Relaxed structures: Pbcm CaNb2O4(100) on Pnma SrZrO3(010)

1 cell of CaNb2O4(100) on 2 of SrZrO3(010), with [001] along [001]; the film is strained by −0.8% and −1.9% in the plane and +0.6% along its normal. The learned potential PET-MAD placed the film on the substrate, for up to three pairs of terminations. DFT then relaxed up to 6 Å on each side of the interface, with the rest of the substrate held and the rest of the film rigid, and the same atoms of each slab alone.

The interface (Ca20Nb40O140Sr20Zr20), relaxed in r2SCAN+rVV10:
240
Lattice="5.782 0 0 0 11.6516 0 0 0 60.48" pbc="T T F"
O 4.189 1.306 6.679
O 4.484 4.22 6.673
O 4.189 7.132 6.679
O 4.484 10.046 6.673
Zr 5.714 0.023 6.951
Zr 2.957 2.938 6.951
Zr 5.714 5.849 6.951
Zr 2.957 8.763 6.951
O 1.35 1.535 7.174
O 1.542 4.449 7.176
O 1.35 7.361 7.174
O 1.542 10.275 7.176
Sr 2.829 0.134 8.794
Sr 0.061 3.045 8.793
Sr 2.829 5.96 8.794
Sr 0.061 8.871 8.793
O 3.302 2.832 8.905
O 5.373 5.742 8.904
O 3.302 8.658 8.905
O 5.373 11.568 8.904
O 1.225 1.672 10.631
O 1.665 4.585 10.632
O 1.225 7.497 10.631
O 1.665 10.411 10.632
Zr 2.884 2.901 10.963
Zr 0.005 5.813 10.963
Zr 2.884 8.727 10.963
Zr 0.005 11.639 10.963
O 4.118 1.238 11.262
O 4.555 4.151 11.262
O 4.118 7.064 11.262
O 4.555 9.977 11.262
O 0.42 0.107 13
Sr 5.746 2.735 13
O 2.47 3.02 13
Sr 2.927 5.648 13
O 0.42 5.933 13
Sr 5.746 8.561 13
O 2.47 8.846 13
Sr 2.927 11.474 13
O 4.118 1.238 14.737
O 4.555 4.151 14.737
O 4.118 7.064 14.737
O 4.555 9.977 14.737
Zr 0 0 15.05
Zr 2.891 2.913 15.05
Zr 0 5.826 15.05
Zr 2.891 8.739 15.05
O 1.227 1.675 15.363
O 1.664 4.588 15.363
O 1.227 7.5 15.363
O 1.664 10.413 15.363
Sr 2.855 0.178 17.101
O 3.312 2.806 17.101
Sr 0.036 3.091 17.101
O 5.361 5.718 17.101
Sr 2.855 6.004 17.101
O 3.312 8.631 17.101
Sr 0.036 8.917 17.101
O 5.361 11.544 17.101
O 1.227 1.675 18.839
O 1.664 4.588 18.839
O 1.227 7.5 18.839
O 1.664 10.413 18.839
Zr 0 0 19.152
Zr 2.891 2.913 19.152
Zr 0 5.826 19.152
Zr 2.891 8.739 19.152
O 4.118 1.238 19.465
O 4.555 4.151 19.465
O 4.118 7.064 19.465
O 4.555 9.977 19.465
O 0.358 0.057 21.238
Sr 5.758 2.654 21.179
O 2.477 3.009 21.171
Sr 2.908 5.704 21.178
O 0.407 5.989 21.171
Sr 5.755 8.595 21.225
O 2.539 8.835 21.242
Sr 2.902 11.467 21.237
O 4.622 4.093 22.93
O 4.115 1.215 23.101
O 4.082 7.012 23.085
Zr 2.869 2.928 23.203
Zr 0.018 5.793 23.188
O 4.661 9.863 23.163
O 1.744 4.67 23.383
Zr 2.841 8.772 23.379
Zr 0.004 11.565 23.37
O 1.198 1.755 23.451
O 1.168 7.534 23.474
O 1.853 10.58 23.477
Sr 5.64 3.043 25.084
Sr 2.97 5.79 25.125
Sr 2.634 0.569 25.277
O 3.166 3.024 25.267
O 5.499 5.672 25.266
O 0.051 0.21 25.408
Sr 5.57 8.122 25.387
O 3.114 8.406 25.41
Nb 3.043 10.007 27.016
Nb 0.144 10.32 27.016
O 1.499 8.827 27.807
O 4.585 8.839 27.789
O 1.685 11.493 27.761
O 4.375 11.489 27.818
Ca 4.423 1.5 29.377
Ca 1.539 7.186 29.402
Nb 4.473 10.12 29.444
Nb 1.582 10.213 29.436
O 0.123 3.023 30.262
O 2.987 3.022 30.273
O 0.097 5.657 30.275
O 3.015 5.655 30.266
O 2.981 8.834 30.302
O 0.165 8.854 30.317
O 0.088 11.5 30.298
O 3.054 11.481 30.315
Nb 4.45 4.295 31.024
Nb 1.559 4.382 31.024
Ca 1.557 1.384 31.207
Ca 4.451 7.294 31.21
Nb 0.123 10.17 32.006
Nb 3.014 10.163 32.006
O 1.561 3.103 32.692
O 4.453 3.055 32.716
O 1.562 5.622 32.715
O 4.452 5.574 32.693
O 4.459 8.856 32.836
O 1.568 11.476 32.838
O 1.565 8.909 32.862
O 4.456 11.422 32.864
Nb 0.118 4.339 33.559
Nb 3.008 4.339 33.559
Ca 4.455 1.474 34.346
Ca 1.563 7.203 34.343
Nb 4.454 10.109 34.518
Nb 1.563 10.22 34.519
O 0.154 3.012 35.27
O 2.975 3.011 35.27
O 0.08 5.666 35.266
O 3.044 5.665 35.266
O 0.154 8.835 35.372
O 2.974 8.835 35.371
O 0.081 11.493 35.368
O 3.044 11.493 35.367
Nb 4.455 4.283 36.119
Nb 1.563 4.394 36.12
Ca 1.563 1.379 36.292
Ca 4.455 7.299 36.294
Nb 0.118 10.164 37.079
Nb 3.008 10.164 37.079
O 4.456 3.033 37.804
O 1.565 3.083 37.786
O 1.562 5.646 37.798
O 4.452 5.594 37.779
O 1.565 8.908 37.936
O 4.456 8.857 37.919
O 4.452 11.421 37.935
O 1.561 11.471 37.915
Nb 0.118 4.339 38.64
Nb 3.008 4.339 38.64
Ca 4.455 1.474 39.427
Ca 1.563 7.203 39.424
Nb 4.454 10.109 39.599
Nb 1.563 10.22 39.6
O 0.08 5.666 40.347
O 3.044 5.665 40.347
O 0.154 3.012 40.351
O 2.975 3.011 40.351
O 0.081 11.493 40.449
O 3.044 11.493 40.448
O 0.154 8.835 40.453
O 2.974 8.835 40.452
Nb 4.455 4.283 41.2
Nb 1.563 4.394 41.2
Ca 1.563 1.379 41.373
Ca 4.455 7.299 41.375
Nb 0.118 10.164 42.16
Nb 3.008 10.164 42.16
O 4.456 3.033 42.885
O 1.565 3.083 42.867
O 1.562 5.646 42.879
O 4.452 5.594 42.86
O 1.565 8.908 43.017
O 4.456 8.857 43
O 4.452 11.421 43.016
O 1.561 11.471 42.996
Nb 0.118 4.339 43.721
Nb 3.008 4.339 43.721
Ca 4.455 1.474 44.508
Ca 1.563 7.203 44.505
Nb 4.454 10.109 44.68
Nb 1.563 10.22 44.68
O 0.154 3.012 45.432
O 2.975 3.011 45.432
O 0.08 5.666 45.428
O 3.044 5.665 45.428
O 0.154 8.835 45.534
O 2.974 8.835 45.533
O 0.081 11.493 45.53
O 3.044 11.493 45.529
Nb 4.455 4.283 46.281
Nb 1.563 4.394 46.281
Ca 1.563 1.379 46.454
Ca 4.455 7.299 46.456
Nb 0.118 10.164 47.241
Nb 3.008 10.164 47.241
O 4.455 3.031 47.957
O 1.565 3.082 47.956
O 1.562 5.648 47.953
O 4.454 5.595 47.952
O 1.566 8.911 48.083
O 4.456 8.866 48.083
O 4.455 11.419 48.083
O 1.562 11.463 48.08
Nb 0.118 4.34 48.794
Nb 3.008 4.34 48.794
Ca 4.454 1.466 49.582
Ca 1.562 7.216 49.579
Nb 4.454 10.117 49.739
Nb 1.563 10.217 49.739
O 0.15 3.026 50.528
O 2.976 3.025 50.527
O 0.083 5.658 50.523
O 3.04 5.658 50.524
O 0.134 8.842 50.522
O 2.992 8.844 50.523
O 0.101 11.491 50.523
O 3.021 11.494 50.522
Nb 4.453 4.303 51.354
Nb 1.562 4.379 51.354
Ca 1.562 1.297 51.472
Ca 4.454 7.385 51.468
O 1.564 3.008 53.087
O 4.454 3.046 53.103
O 1.562 5.638 53.096
O 4.452 5.678 53.086
Nb 0.118 4.346 53.76
Nb 3.008 4.345 53.761
